Relaxed surfaces of Ba3GaO (Pm-3m)

Miller indices refer to the conventional cell with roughly a = 5.5 Å. A slab's termination, or an adsorbate's site, needn't be the most stable one. Unless it was free, the lattice is the bulk crystal's, which may come from another functional.

A (211) slab (15 Ba, 5 Ga and 5 O atoms, net moment 1.3 μB), relaxed in r2SCAN with the first 10 atoms held:
25
Lattice="7.6804 0 0 0 9.4065 0 0 0 25.7771" pbc="T T F"
Ba 0 0 11.226
Ga 3.84 0 11.226
O 3.84 4.703 11.226
Ba 1.92 3.136 12.334
Ba 5.76 3.136 12.334
O 0 1.568 13.443
Ga 0 6.271 13.443
Ba 3.84 6.271 13.443
Ba 1.92 0 14.551
Ba 5.76 0 14.551
Ba 1.812 9.335 7.963
Ba 5.868 9.335 7.963
Ba 3.84 3.245 9.013
O 0 7.954 9.048
Ga 0 2.824 9.309
Ba 1.819 6.229 10.142
Ba 5.862 6.229 10.142
Ga 3.84 3.207 15.359
O 3.84 8.175 15.906
Ba 0 3.011 15.988
Ba 1.943 6.279 17.012
Ba 5.737 6.279 17.012
O 0 5.025 17.27
Ga 0 9.214 17.424
Ba 3.84 0.59 17.693
